Relaxed point defects in BiTb7O12 (Pcca)

Each is one defect in a periodic cell, named by the atoms that it adds and removes. Nearby atoms may have rearranged, and its site needn't be the most stable one. Unless it was free, the lattice is the bulk crystal's, which may come from another functional.

O in place of one Bi atom (Bi3O49Tb28, charge -2, atomic moments summing to 0.9 μB), loosely relaxed in r2SCAN:
80
Lattice="0 0 10.7279 10.7281 0 0 0 10.7299 0" pbc="T T T"
Tb 8.437 2.664 0.031
O 9.211 9.573 0.58
O 3.977 6.862 1.025
O 6.758 1.568 1.071
O 1.41 3.868 1.052
O 3.819 1.153 1.394
O 9.262 4.409 1.393
O 6.824 6.392 1.382
O 4.335 4.008 1.49
O 1.096 6.71 1.516
O 6.38 9.326 1.502
O 9.022 8.514 1.638
O 1.77 9.446 1.564
O 9.465 1.591 1.749
Tb 2.71 5.356 2.312
Tb 8.122 10.728 2.286
Tb 5.391 2.39 2.639
Tb 5.351 7.698 2.631
Tb 10.713 3.068 2.656
Tb 0.203 8.358 2.707
Tb 2.721 0.028 2.986
Tb 8.09 5.443 2.991
O 6.464 4.023 3.821
O 4.275 9.327 3.825
O 6.923 1.113 3.92
O 1.072 1.408 3.853
O 9.742 6.785 3.891
O 1.553 4.329 3.991
O 3.871 6.427 3.969
O 9.322 9.737 4.001
O 3.979 1.614 4.251
O 9.353 3.92 4.3
O 6.78 6.912 4.284
O 1.436 9.268 4.411
Bi 5.39 0.027 5.35
Tb 7.732 2.717 5.295
Tb 5.397 5.38 5.343
Tb 8.434 8.047 5.341
Bi 0.029 0.038 5.36
Tb 2.359 2.731 5.359
Tb 0.019 5.371 5.376
Tb 3.064 8.044 5.399
O 9.382 1.516 6.319
O 4.011 3.866 6.405
O 1.417 6.865 6.407
O 6.793 9.179 6.403
O 1.518 1.053 6.695
O 6.913 4.33 6.714
O 9.215 6.443 6.726
O 3.843 9.645 6.774
O 6.525 1.449 6.872
O 1.075 3.976 6.855
O 4.322 6.739 6.856
O 9.707 9.363 6.852
Tb 8.076 0.03 7.722
Tb 2.687 5.35 7.699
Tb 5.423 3.057 8.045
Tb 5.37 8.391 8.023
Tb 10.702 2.36 8.117
Tb 0.049 7.714 8.066
Tb 2.632 0.02 8.413
Tb 8.076 5.371 8.384
O 1.273 9.197 9.011
O 4.333 1.446 9.138
O 8.998 1.324 9.156
O 9.708 4.05 9.218
O 6.417 6.738 9.174
O 6.887 9.627 9.237
O 3.896 4.329 9.303
O 1.508 6.368 9.319
O 1.537 1.735 9.424
O 9.336 6.884 9.643
O 4.009 9.186 9.63
O 6.786 3.885 9.662
Bi 5.388 0.022 10.695
Tb 3.013 2.705 10.663
Tb 0.01 5.394 10.726
Tb 5.372 5.366 10.709
Tb 7.667 8.028 10.666
Tb 2.338 8.097 10.682

Tb in place of one O atom (Bi4O47Tb29, charge +1), loosely relaxed in r2SCAN:
80
Lattice="0 0 10.7279 10.7281 0 0 0 10.7299 0" pbc="T T T"
Tb 8.355 2.751 0.034
O 1.413 3.881 1.081
O 3.975 6.872 1.063
O 6.805 1.591 1.208
O 9.344 9.11 1.314
O 3.846 1.104 1.389
O 9.253 4.353 1.415
O 6.873 6.398 1.399
O 4.322 4.002 1.498
O 1.121 6.675 1.473
O 6.369 9.255 1.494
O 1.683 9.583 1.48
Tb 10.72 0.078 2.201
Tb 2.746 5.353 2.325
Tb 7.684 10.674 2.467
Tb 5.337 2.431 2.687
Tb 0.012 3.307 2.744
Tb 5.369 7.628 2.688
Tb 0.116 8.03 2.779
Tb 8.001 5.354 3.047
Tb 2.957 10.652 3.043
O 1.096 1.418 3.551
O 6.427 3.983 3.887
O 9.625 6.709 3.933
O 4.435 9.288 3.912
O 9.333 9.785 3.86
O 1.496 4.412 4.017
O 3.88 6.391 3.985
O 6.788 1.084 4.063
O 3.911 1.601 4.233
O 1.489 9.097 4.175
O 6.768 6.862 4.315
O 9.324 3.92 4.377
Tb 2.364 2.763 5.346
Tb 7.721 2.693 5.385
Tb 5.381 5.361 5.397
Tb 3.034 7.988 5.394
Tb 8.374 8.046 5.352
Bi 5.299 0.061 5.529
Tb 10.693 5.377 5.48
Bi 0.053 10.704 5.496
O 9.38 1.485 6.384
O 3.981 3.846 6.418
O 1.369 6.89 6.438
O 6.74 9.205 6.415
O 1.605 1.183 6.723
O 6.893 4.317 6.767
O 9.159 6.479 6.773
O 9.656 9.306 6.802
O 3.751 9.564 6.824
O 1.067 4.024 6.881
O 4.312 6.713 6.894
O 6.514 1.454 6.969
Tb 2.685 5.369 7.727
Tb 8.039 10.699 7.703
Tb 10.724 2.442 8.049
Tb 5.385 3.073 8.065
Tb 10.704 7.703 8.082
Tb 5.34 8.358 8.058
Tb 2.655 0.071 8.393
Tb 8.035 5.383 8.411
O 1.22 9.271 9.087
O 4.291 1.442 9.157
O 8.969 1.371 9.174
O 9.669 4.046 9.212
O 6.423 6.76 9.238
O 3.856 4.324 9.344
O 1.505 6.428 9.328
O 6.859 9.601 9.274
O 1.431 1.68 9.484
O 6.751 3.881 9.704
O 9.34 6.841 9.708
O 3.989 9.231 9.671
Bi 10.097 10.316 10.11
Bi 5.352 0.041 10.634
Tb 2.974 2.69 10.7
Tb 0.034 5.345 10.675
Tb 5.354 5.378 10.722
Tb 7.711 8.026 10.711
Tb 2.369 8.064 10.715

Tb in place of one O atom (Bi4O47Tb29, charge +3), loosely relaxed in r2SCAN:
80
Lattice="0 0 10.7279 10.7281 0 0 0 10.7299 0" pbc="T T T"
Tb 7.726 7.99 0.019
O 1.435 3.887 1.033
O 3.961 6.871 1.042
O 3.965 1.052 1.316
O 7.015 1.573 1.301
O 9.272 4.311 1.405
O 6.862 6.375 1.394
O 1.126 6.679 1.435
O 9.235 9.165 1.407
O 1.473 9.726 1.381
O 4.323 3.95 1.459
O 6.248 9.273 1.453
Tb 2.769 5.354 2.289
Tb 7.627 10.53 2.47
Tb 10.722 10.704 2.6
Tb 5.399 2.413 2.673
Tb 0.09 3.328 2.72
Tb 5.348 7.604 2.68
Tb 0.007 7.936 2.69
Tb 7.989 5.321 3.043
Tb 3.012 10.671 2.958
O 1.111 1.489 3.573
O 6.432 3.959 3.893
O 9.589 6.671 3.931
O 4.423 9.301 3.888
O 1.486 4.439 3.979
O 3.87 6.391 3.964
O 1.428 9.126 4.008
O 9.231 9.755 4.029
O 6.803 1.048 4.08
O 3.901 1.595 4.158
O 9.338 3.854 4.344
O 6.769 6.863 4.307
Tb 2.365 2.762 5.322
Tb 3 7.996 5.338
Tb 7.711 2.691 5.389
Tb 5.374 5.368 5.382
Tb 8.344 8.034 5.39
Bi 5.29 0.063 5.515
Tb 10.673 5.368 5.474
Bi 0.058 10.641 5.697
O 9.41 1.468 6.409
O 3.973 3.853 6.389
O 1.358 6.896 6.401
O 6.725 9.231 6.425
O 1.597 1.208 6.765
O 6.891 4.322 6.755
O 9.179 6.48 6.781
O 3.735 9.531 6.8
O 1.074 4.019 6.869
O 4.31 6.734 6.86
O 6.507 1.458 6.981
O 9.631 9.323 6.969
Tb 7.999 0.003 7.725
Tb 2.699 5.384 7.694
Tb 10.718 2.469 8.019
Tb 5.346 3.084 8.035
Tb 5.356 8.339 8.04
Tb 0.035 7.682 8.095
Tb 2.693 0.011 8.359
Tb 8.02 5.414 8.378
O 4.217 1.463 9.125
O 1.287 9.234 9.057
O 8.967 1.37 9.23
O 9.657 4.064 9.175
O 6.416 6.755 9.231
O 3.819 4.306 9.33
O 1.546 6.426 9.328
O 6.994 9.541 9.286
O 1.27 1.494 9.597
O 6.719 3.887 9.673
O 9.368 6.889 9.722
O 4.065 9.276 9.703
Bi 10.393 0.043 10.313
Bi 5.438 0.071 10.552
Tb 0.056 5.342 10.637
Tb 2.997 2.669 10.704
Tb 8.304 2.844 10.711
Tb 5.323 5.387 10.691
Tb 2.36 8.094 10.696

Tb in place of one O atom (Bi4O47Tb29, charge +5), loosely relaxed in r2SCAN:
80
Lattice="0 0 10.7279 10.7281 0 0 0 10.7299 0" pbc="T T T"
Tb 2.386 8.055 0.013
O 1.445 3.858 1.021
O 3.951 6.868 1.035
O 4.037 1.066 1.295
O 9.267 9.245 1.346
O 1.542 9.737 1.344
O 7.219 1.507 1.373
O 9.266 4.232 1.355
O 6.872 6.39 1.386
O 1.122 6.638 1.409
O 6.196 9.253 1.394
O 4.37 3.96 1.467
Tb 2.787 5.336 2.289
Tb 7.557 10.427 2.54
Tb 10.659 7.857 2.614
Tb 5.456 2.401 2.668
Tb 0.103 3.362 2.748
Tb 5.338 7.602 2.682
Tb 0.037 10.573 2.78
Tb 3.064 10.708 2.915
Tb 7.974 5.295 3.02
O 1.08 1.516 3.489
O 6.438 3.95 3.896
O 3.856 6.407 3.943
O 9.564 6.643 3.915
O 1.354 9.152 3.911
O 4.437 9.331 3.893
O 1.479 4.468 3.982
O 9.163 9.696 4.037
O 6.766 1.024 4.121
O 3.897 1.641 4.122
O 6.761 6.855 4.288
O 9.339 3.849 4.351
Tb 2.37 2.783 5.311
Tb 2.969 7.999 5.309
Tb 7.701 2.701 5.399
Tb 5.359 5.37 5.359
Tb 8.307 8.02 5.39
Bi 5.268 0.097 5.543
Tb 10.66 5.377 5.482
Bi 0.013 10.676 5.765
O 3.954 3.866 6.381
O 1.327 6.933 6.403
O 6.696 9.254 6.415
O 9.399 1.485 6.453
O 6.874 4.337 6.749
O 1.581 1.195 6.768
O 9.181 6.5 6.807
O 4.282 6.75 6.813
O 3.65 9.509 6.813
O 1.077 4.03 6.871
O 6.527 1.476 7.016
O 9.617 9.347 7.007
Tb 2.697 5.411 7.682
Tb 7.975 0.002 7.753
Tb 0.018 2.472 8.011
Tb 5.33 3.099 8.01
Tb 5.325 8.329 8.01
Tb 10.701 7.668 8.084
Tb 2.72 0.038 8.353
Tb 8.003 5.4 8.369
O 4.208 1.46 9.078
O 9.636 4.01 9.157
O 6.411 6.751 9.211
O 0.932 9.476 9.224
O 9.204 1.13 9.312
O 3.828 4.342 9.324
O 1.54 6.527 9.305
O 6.957 9.511 9.262
O 1.369 1.566 9.619
O 6.716 3.847 9.676
O 9.368 6.867 9.731
O 3.996 9.298 9.682
Bi 5.449 0.047 10.523
Bi 0.037 0.13 10.502
Tb 8.301 2.802 10.636
Tb 0.069 5.303 10.605
Tb 3.08 2.717 10.711
Tb 5.344 5.396 10.689
Tb 7.709 7.987 10.721

Tb in place of one O atom (Bi4O47Tb29, charge -1, atomic moments summing to 1.4 μB), loosely relaxed in r2SCAN:
80
Lattice="0 0 10.7279 10.7281 0 0 0 10.7299 0" pbc="T T T"
Tb 2.325 8.126 0.022
O 1.43 3.907 1
O 3.972 6.862 1.04
O 3.969 1.076 1.273
O 6.907 1.674 1.268
O 9.264 4.352 1.379
O 6.853 6.377 1.362
O 1.123 6.662 1.432
O 6.269 9.286 1.432
O 4.325 3.989 1.461
O 9.237 8.847 1.451
O 1.476 9.606 1.554
Tb 2.749 5.348 2.284
Tb 7.704 10.586 2.398
Tb 5.396 2.445 2.674
Tb 0.053 3.294 2.688
Tb 5.351 7.629 2.662
Tb 0.039 7.966 2.699
Tb 2.997 10.705 2.871
Tb 10.674 0.05 3.02
Tb 8.008 5.356 3.03
O 1.38 1.586 3.365
O 6.441 3.988 3.862
O 9.602 6.666 3.936
O 4.368 9.282 3.861
O 6.786 1.039 4.032
O 1.467 4.458 3.952
O 3.857 6.405 3.955
O 9.024 9.587 3.967
O 1.42 9.187 4.133
O 3.957 1.613 4.163
O 9.337 3.911 4.327
O 6.737 6.849 4.273
Tb 2.371 2.773 5.252
Tb 7.803 2.625 5.353
Tb 5.379 5.365 5.359
Tb 3.007 8.041 5.397
Tb 8.313 8.054 5.379
Bi 5.302 0.065 5.487
Tb 10.675 5.367 5.462
Bi 0.46 10.359 5.946
O 3.98 3.87 6.359
O 1.386 6.858 6.396
O 6.665 9.219 6.4
O 9.336 1.578 6.564
O 1.763 1.343 6.745
O 6.895 4.311 6.72
O 9.196 6.433 6.766
O 3.79 9.551 6.85
O 6.47 1.45 6.925
O 1.072 4.037 6.859
O 4.311 6.728 6.851
O 9.423 9.237 6.971
Tb 8.051 0.044 7.718
Tb 2.678 5.373 7.681
Tb 0.002 2.453 8.038
Tb 5.352 3.071 7.993
Tb 5.341 8.365 8.042
Tb 0.054 7.781 8.055
Tb 8.047 5.4 8.345
Tb 2.588 0.007 8.386
O 4.262 1.448 9.09
O 9.653 4.071 9.177
O 6.414 6.727 9.197
O 1.298 9.171 9.17
O 6.914 9.525 9.219
O 8.963 1.393 9.268
O 3.85 4.314 9.3
O 1.546 6.397 9.319
O 1.411 1.65 9.515
O 6.719 3.875 9.648
O 9.357 6.882 9.664
O 4.044 9.293 9.746
Bi 5.452 0.091 10.523
Tb 2.983 2.669 10.648
Tb 0.048 5.362 10.612
Bi 10.028 10.617 10.617
Tb 8.295 2.834 10.725
Tb 5.331 5.387 10.675
Tb 7.74 8.016 10.697

Tb in place of one O atom (Bi4O47Tb29, charge +2, atomic moments summing to 0.6 μB), loosely relaxed in r2SCAN:
80
Lattice="0 0 10.7279 10.7281 0 0 0 10.7299 0" pbc="T T T"
Tb 2.372 8.071 -0.001
O 1.418 3.884 1.075
O 3.968 6.866 1.064
O 6.941 1.571 1.263
O 9.294 9.172 1.293
O 3.9 1.073 1.367
O 9.263 4.32 1.417
O 6.868 6.383 1.401
O 4.326 3.981 1.496
O 1.112 6.687 1.478
O 6.321 9.248 1.493
O 1.614 9.617 1.474
Tb 10.725 0.09 2.2
Tb 2.753 5.354 2.319
Tb 7.645 10.597 2.49
Tb 5.367 2.418 2.681
Tb 5.358 7.61 2.699
Tb 0.052 3.333 2.763
Tb 0.079 8.029 2.776
Tb 7.997 5.337 3.05
Tb 2.978 10.656 3.029
O 1.101 1.445 3.5
O 9.337 9.787 3.849
O 6.432 3.967 3.894
O 9.617 6.7 3.935
O 4.442 9.292 3.921
O 1.485 4.433 4.015
O 3.875 6.385 3.987
O 6.787 1.051 4.086
O 1.478 9.103 4.148
O 3.908 1.609 4.205
O 6.772 6.853 4.315
O 9.329 3.9 4.377
Tb 2.374 2.772 5.346
Tb 7.714 2.689 5.398
Tb 5.378 5.361 5.398
Tb 3.022 7.985 5.389
Tb 8.368 8.04 5.36
Bi 5.279 0.068 5.545
Tb 10.683 5.378 5.497
Bi 0.059 10.701 5.499
O 9.385 1.481 6.387
O 3.978 3.848 6.418
O 1.362 6.892 6.445
O 6.734 9.216 6.409
O 1.609 1.186 6.718
O 6.892 4.317 6.769
O 9.161 6.496 6.782
O 9.674 9.312 6.795
O 3.737 9.543 6.837
O 1.072 4.023 6.882
O 4.312 6.714 6.893
O 6.513 1.456 6.981
Tb 2.686 5.375 7.73
Tb 8.038 10.704 7.688
Tb 10.726 2.445 8.041
Tb 5.371 3.076 8.059
Tb 10.715 7.711 8.087
Tb 5.342 8.353 8.054
Tb 2.66 0.071 8.39
Tb 8.028 5.399 8.398
O 4.277 1.445 9.15
O 1.221 9.29 9.13
O 8.954 1.37 9.19
O 9.663 4.058 9.199
O 6.414 6.753 9.241
O 3.842 4.314 9.349
O 1.517 6.447 9.338
O 6.903 9.576 9.27
O 1.396 1.643 9.502
O 6.744 3.882 9.7
O 9.344 6.856 9.715
O 4.014 9.255 9.698
Bi 10.121 10.347 10.076
Bi 5.389 0.049 10.596
Tb 2.973 2.675 10.701
Tb 8.338 2.802 10.719
Tb 0.041 5.35 10.669
Tb 5.337 5.375 10.72
Tb 7.699 8 10.718

Tb in place of one O atom (Bi4O47Tb29, charge +4, atomic moments summing to 0.6 μB), loosely relaxed in r2SCAN:
80
Lattice="0 0 10.7279 10.7281 0 0 0 10.7299 0" pbc="T T T"
Tb 7.711 7.99 0.012
O 1.435 3.878 1.025
O 3.955 6.872 1.035
O 3.992 1.064 1.304
O 7.082 1.531 1.31
O 1.483 9.76 1.341
O 9.265 4.281 1.378
O 6.861 6.385 1.39
O 1.128 6.67 1.416
O 9.235 9.193 1.407
O 6.22 9.268 1.428
O 4.341 3.958 1.462
Tb 2.77 5.345 2.289
Tb 7.595 10.487 2.502
Tb 5.423 2.409 2.665
Tb 0.089 3.32 2.723
Tb 5.342 7.606 2.68
Tb 10.698 7.899 2.657
Tb 0.006 10.647 2.717
Tb 3.029 10.697 2.938
Tb 7.983 5.313 3.03
O 1.106 1.492 3.587
O 6.436 3.957 3.889
O 9.572 6.664 3.927
O 1.397 9.146 3.94
O 4.423 9.318 3.885
O 1.479 4.445 3.972
O 3.862 6.4 3.95
O 6.784 1.041 4.095
O 3.903 1.617 4.141
O 9.202 9.741 4.063
O 9.337 3.853 4.335
O 6.764 6.866 4.299
Tb 2.361 2.77 5.314
Tb 2.985 7.999 5.315
Tb 7.709 2.699 5.386
Tb 5.367 5.37 5.367
Tb 8.321 8.028 5.399
Bi 5.278 0.082 5.518
Tb 10.667 5.364 5.463
Bi 0.047 10.643 5.764
O 9.414 1.473 6.421
O 3.965 3.862 6.382
O 1.344 6.912 6.391
O 6.708 9.247 6.421
O 6.886 4.332 6.749
O 1.593 1.211 6.785
O 9.184 6.485 6.792
O 4.296 6.745 6.832
O 3.69 9.521 6.801
O 1.073 4.027 6.869
O 6.511 1.475 6.987
O 9.615 9.339 7.036
Tb 7.975 0.018 7.741
Tb 2.702 5.394 7.682
Tb 0.004 2.468 8.021
Tb 5.34 3.096 8.02
Tb 5.341 8.333 8.024
Tb 0.007 7.653 8.076
Tb 2.721 0.029 8.353
Tb 8.011 5.406 8.375
O 4.212 1.47 9.104
O 1.13 9.348 9.124
O 9.651 4.043 9.168
O 6.412 6.752 9.221
O 9.112 1.244 9.267
O 3.824 4.326 9.325
O 1.548 6.474 9.315
O 6.976 9.531 9.278
O 1.312 1.511 9.636
O 6.727 3.862 9.675
O 9.37 6.891 9.726
O 4.027 9.285 9.685
Bi 10.63 0.005 10.378
Bi 5.441 0.064 10.544
Tb 0.059 5.328 10.628
Tb 3.035 2.697 10.71
Tb 8.317 2.811 10.673
Tb 5.334 5.388 10.691
Tb 2.378 8.071 10.712

Tb in place of one O atom (Bi4O47Tb29, charge -2, atomic moments summing to 0.6 μB), loosely relaxed in r2SCAN:
80
Lattice="0 0 10.7279 10.7281 0 0 0 10.7299 0" pbc="T T T"
Tb 8.289 2.819 0.021
Tb 2.329 8.137 0.021
O 1.432 3.904 1.004
O 3.983 6.861 1.037
O 3.976 1.101 1.289
O 6.868 1.718 1.299
O 9.267 4.347 1.39
O 6.853 6.371 1.374
O 1.161 6.632 1.433
O 6.264 9.259 1.442
O 4.344 4.012 1.47
O 9.351 8.621 1.465
O 1.614 9.532 1.595
Tb 2.759 5.344 2.279
Tb 7.648 10.581 2.427
Tb 5.385 2.468 2.694
Tb 0.064 3.287 2.681
Tb 5.348 7.62 2.665
Tb 0.117 7.905 2.764
Tb 10.696 0.006 2.882
Tb 3.023 10.699 2.882
Tb 8.016 5.364 3.03
O 1.394 1.571 3.298
O 6.447 4.01 3.877
O 4.4 9.281 3.891
O 9.038 9.576 3.908
O 1.459 4.464 3.953
O 3.847 6.4 3.965
O 9.601 6.644 3.964
O 6.788 1.078 4.055
O 3.963 1.625 4.186
O 1.452 9.209 4.159
O 9.343 3.883 4.324
O 6.732 6.85 4.279
Tb 2.37 2.773 5.239
Tb 7.801 2.628 5.373
Tb 5.382 5.371 5.371
Tb 3.002 8.044 5.402
Tb 8.312 8.071 5.36
Bi 5.289 0.073 5.514
Tb 10.651 5.348 5.484
Bi 0.407 10.431 5.884
O 3.979 3.868 6.359
O 1.37 6.858 6.379
O 6.638 9.205 6.381
O 9.35 1.557 6.55
O 1.767 1.344 6.707
O 6.895 4.315 6.729
O 9.173 6.433 6.755
O 3.769 9.565 6.845
O 6.487 1.456 6.94
O 1.064 4.028 6.857
O 4.286 6.721 6.855
O 9.393 9.23 6.95
Tb 8.054 0.032 7.742
Tb 2.659 5.362 7.686
Tb 5.362 3.081 8.002
Tb 0.043 7.806 8.047
Tb 5.309 8.366 8.048
Tb 10.722 2.448 8.064
Tb 2.56 0.027 8.392
Tb 8.05 5.413 8.362
O 4.302 1.445 9.095
O 1.326 9.147 9.135
O 8.934 1.467 9.221
O 9.663 4.09 9.188
O 6.409 6.739 9.19
O 6.827 9.531 9.167
O 3.866 4.329 9.298
O 1.53 6.385 9.309
O 1.498 1.74 9.449
O 9.346 6.883 9.632
O 6.726 3.882 9.656
O 4.036 9.31 9.747
Bi 5.468 0.096 10.515
Tb 0.035 5.388 10.623
Tb 3.005 2.682 10.656
Tb 5.35 5.404 10.678
Tb 7.76 8.059 10.696
Bi 9.771 10.583 10.675

Bi in place of one O atom (Bi5O47Tb28, charge +1), loosely relaxed in r2SCAN:
80
Lattice="0 0 10.7279 10.7281 0 0 0 10.7299 0" pbc="T T T"
Tb 2.987 2.671 -0.001
Tb 8.384 2.735 0.031
Tb 5.387 5.314 0.014
Tb 7.687 8.005 0.006
O 1.443 3.965 1.004
O 4.011 6.813 1.038
O 9.13 9.259 1.245
O 3.901 1.059 1.338
O 6.982 1.485 1.29
O 1.724 9.457 1.288
O 9.218 4.368 1.389
O 6.861 6.398 1.413
O 6.214 9.24 1.424
O 4.311 3.939 1.495
O 1.051 6.731 1.511
Tb 2.746 5.412 2.295
Bi 10.368 0.783 2.363
Tb 7.609 10.423 2.588
Tb 5.377 2.358 2.684
Tb 5.325 7.625 2.688
Tb 10.711 8.365 2.674
Tb 0.095 3.601 2.765
Tb 2.731 10.679 2.916
Tb 8.014 5.393 3.062
O 1.273 1.774 3.485
O 4.338 9.344 3.833
O 6.435 3.961 3.863
O 9.683 6.724 3.878
O 3.884 6.412 3.963
O 6.78 1.071 4.096
O 1.585 4.537 4.066
O 8.948 9.451 4.102
O 3.921 1.554 4.217
O 1.426 9.159 4.249
O 6.726 6.841 4.318
O 9.335 3.966 4.411
Tb 2.348 2.742 5.32
Tb 7.725 2.703 5.376
Tb 5.35 5.326 5.366
Tb 3.016 7.999 5.352
Bi 10.621 10.657 5.395
Bi 5.257 0.062 5.458
Tb 10.726 5.439 5.464
Tb 8.294 7.941 5.454
O 3.981 3.817 6.412
O 9.331 1.523 6.47
O 1.413 6.88 6.459
O 6.739 9.202 6.475
O 1.534 1.1 6.672
O 6.888 4.33 6.763
O 9.241 6.415 6.84
O 3.783 9.498 6.796
O 1.077 3.977 6.887
O 4.323 6.686 6.873
O 9.692 9.35 6.92
O 6.502 1.455 6.986
Tb 8.022 0.007 7.723
Tb 2.702 5.339 7.708
Tb 10.723 2.379 8.022
Tb 5.382 8.309 8.036
Tb 5.369 3.064 8.051
Tb 0.044 7.672 8.052
Tb 2.728 0.009 8.28
Tb 8.055 5.349 8.413
O 1.319 9.22 9.009
O 4.205 1.468 9.113
O 9.677 3.993 9.222
O 6.423 6.688 9.233
O 1.509 6.379 9.311
O 6.975 9.539 9.281
O 9.144 1.166 9.35
O 3.859 4.305 9.357
O 1.355 1.431 9.59
O 4.08 9.249 9.649
O 6.778 3.8 9.714
O 9.353 6.918 9.691
Bi 0.007 10.525 10.397
Bi 5.417 0.049 10.597
Tb 0.021 5.415 10.679
Tb 2.463 7.984 10.659

Bi in place of one O atom (Bi5O47Tb28, charge +3), loosely relaxed in r2SCAN:
80
Lattice="0 0 10.7279 10.7281 0 0 0 10.7299 0" pbc="T T T"
O 1.411 3.841 1.021
O 3.912 6.782 0.954
O 6.978 1.679 1.117
O 9.29 9.429 1.052
O 3.914 1.081 1.328
O 6.856 6.375 1.347
O 9.269 4.248 1.356
O 1.588 9.634 1.361
O 4.333 3.99 1.46
O 1.041 6.765 1.485
O 6.29 9.204 1.561
Bi 8.647 0.549 2.108
Tb 2.66 5.333 2.27
Tb 5.247 7.477 2.527
Tb 5.389 2.421 2.648
Tb 0.078 3.113 2.697
Tb 0.026 8.386 2.678
Tb 2.748 0.01 2.97
Tb 8.096 5.372 2.976
O 1.038 1.374 3.734
Tb 6.82 9.707 3.737
O 6.497 4.018 3.826
O 1.495 4.313 3.912
O 3.842 6.384 3.921
O 9.705 6.743 3.875
O 4.512 9.44 3.904
O 9.146 9.501 4.039
O 3.875 1.678 4.119
O 6.633 1.089 4.216
O 6.786 7.052 4.216
O 1.51 9.149 4.155
O 9.378 3.865 4.273
Tb 2.345 2.753 5.312
Tb 0.064 5.375 5.349
Tb 5.391 5.384 5.325
Tb 3.067 8.016 5.33
Tb 7.746 2.765 5.392
Bi 0.076 10.711 5.381
Tb 8.514 7.897 5.482
Bi 5.045 0.406 5.752
O 6.707 9.411 6.166
O 4.021 3.863 6.35
O 9.41 1.54 6.384
O 1.436 6.897 6.399
O 1.626 1.114 6.708
O 6.917 4.402 6.709
O 1.121 4.012 6.831
O 9.339 6.364 6.8
O 4.371 6.734 6.833
O 3.736 9.512 6.84
O 6.598 1.544 7.035
O 9.633 9.27 6.956
Tb 8.114 0.029 7.686
Tb 2.72 5.392 7.668
Tb 0.052 2.417 7.979
Tb 5.38 3.126 8.023
Tb 5.386 8.388 7.993
Tb 0.057 7.681 8.061
Tb 2.719 0.022 8.374
Tb 8.069 5.434 8.373
O 4.322 1.429 9.107
O 9.706 4.053 9.139
O 6.439 6.792 9.194
O 1.124 9.362 9.181
O 6.966 9.586 9.212
O 9.242 1.165 9.299
O 3.866 4.321 9.299
O 1.541 6.431 9.316
O 1.463 1.593 9.547
O 6.775 3.918 9.603
O 9.362 6.925 9.714
O 4.039 9.222 9.665
Tb 8.394 2.848 10.543
Bi 0.162 0.054 10.62
Tb 5.364 5.368 10.646
Bi 5.425 0.006 10.664
Tb 3.072 2.711 10.681
Tb 0.039 5.385 10.689
Tb 2.365 8.034 10.699
Tb 7.691 8.069 10.711

Bi in place of one O atom (Bi5O47Tb28, charge +5), loosely relaxed in r2SCAN:
80
Lattice="0 0 10.7279 10.7281 0 0 0 10.7299 0" pbc="T T T"
O 1.43 3.826 1.02
O 3.913 6.763 0.956
O 9.339 9.374 1.13
O 4.028 1.042 1.313
O 6.874 6.364 1.348
O 1.614 9.62 1.325
O 9.238 4.115 1.367
O 6.178 9.158 1.376
O 4.362 3.964 1.465
O 1.057 6.725 1.462
O 7.249 1.135 1.627
Bi 9.147 0.437 2.27
Tb 2.699 5.315 2.264
Tb 5.254 7.437 2.548
Tb 0.117 8.298 2.629
Tb 5.399 2.434 2.716
Tb 0.119 3.216 2.754
Tb 2.764 0.023 2.948
Tb 8.077 5.383 2.992
Tb 6.56 9.984 3.39
O 1.021 1.405 3.644
O 6.504 4.034 3.842
O 4.485 9.405 3.819
O 8.797 9.717 3.781
O 1.496 4.39 3.95
O 3.833 6.379 3.921
O 9.674 6.847 3.876
O 3.864 1.706 4.086
O 6.76 6.98 4.224
O 1.484 9.184 4.153
O 6.622 1.182 4.308
O 9.383 3.937 4.311
Tb 2.368 2.794 5.309
Tb 5.382 5.391 5.339
Tb 3.053 8.019 5.323
Bi 0.101 0.065 5.402
Tb 7.766 2.812 5.426
Tb 0.023 5.446 5.384
Tb 8.397 7.995 5.386
Bi 5.144 0.418 5.868
O 6.655 9.462 6.175
O 9.424 1.576 6.425
O 3.993 3.869 6.362
O 1.408 6.931 6.419
O 1.582 1.086 6.659
O 6.887 4.393 6.747
O 1.081 4.033 6.845
O 9.222 6.46 6.773
O 4.35 6.734 6.837
O 9.658 9.32 6.834
O 3.75 9.498 6.835
O 6.629 1.546 7.111
Tb 8.145 0.02 7.694
Tb 2.701 5.407 7.676
Tb 0.042 2.445 7.99
Tb 5.349 3.144 8.029
Tb 10.72 7.703 8.031
Tb 5.401 8.358 7.972
Tb 2.744 0.02 8.328
Tb 8.051 5.42 8.375
O 4.271 1.438 9.031
O 9.627 3.97 9.2
O 6.44 6.756 9.198
O 1.04 9.428 9.2
O 7.008 9.527 9.177
O 3.85 4.332 9.315
O 1.505 6.465 9.302
O 9.284 1.091 9.363
O 1.482 1.578 9.527
O 6.746 3.827 9.689
O 9.367 6.883 9.703
O 4.058 9.267 9.666
Bi 0.271 0.094 10.571
Tb 8.347 2.769 10.577
Bi 5.473 10.71 10.581
Tb 3.111 2.7 10.688
Tb 0.041 5.347 10.661
Tb 5.366 5.364 10.655
Tb 2.395 8.006 10.69
Tb 7.706 8.034 10.698
